Zn4As2Se (P-6m2)

This crystal was modelled from Mg4As2Se (P-6m2; itself a randomly generated crystal) by replacing Mg by Zn.

Structure relaxed by r2SCAN in the program VASP. Relaxed separately: PBEsol (GPAW) and the machine-learned potential MACE-MPA-0.

Computing times, on virtual CPUs of a shared Intel Xeon server
Method | k-points | One run
r2SCAN (VASP) | 10×10×4 | not given
r2SCAN (GPAW) | 10×10×4 | 2.9 min on 6 CPUs
PBEsol (GPAW) | 10×10×4 | 3.5 min on 2 CPUs
revTPSS (VASP) | 10×10×4 | not given
HSE03 (VASP) | 6×6×2 | not given
MACE-MPA-0 | n/a | under 1 s on 1 CPU
One run is the wall time to compute the 7-atom cell from scratch, at fixed geometry with those k-points, plus any analysis of its bands, orbitals and charges, which differs between methods.

A machine-learned potential finds that this structure, once disturbed, distorts and gains at least 43 meV per atom. The density of states is a broadened average over interpolated bands, and can be 20% or more from the value at the Fermi level itself.

{"space_group": "P-6m2 (No. 187)", "abc_angstrom": [4.184, 4.184, 10.996], "angles": [90, 90, 120], "sites": [["Zn", "2h", 0.3333, 0.6667, 0.2325], ["Zn", "1b", 0, 0, 0.5], ["Zn", "1a", 0, 0, 0], ["As", "2g", 0, 0, 0.2105], ["Se", "1d", 0.3333, 0.6667, 0.5]]}

Property | Method and value
Formation energy (eV/atom) | r2SCAN gives −0.281, PBEsol gives −0.121, MACE-MPA-0 gives −0.209
Volume per atom (Å³) | r2SCAN gives 23.82, PBEsol gives 23.29, MACE-MPA-0 gives 24.98
Density of states at E_F (states/eV per atom) | r2SCAN gives 0.05, PBEsol gives 0.07

It has no band gap in r2SCAN.

At 0 K, MACE-MPA-0 finds it unstable, with imaginary vibration at the zone centre (down to 94i cm⁻¹).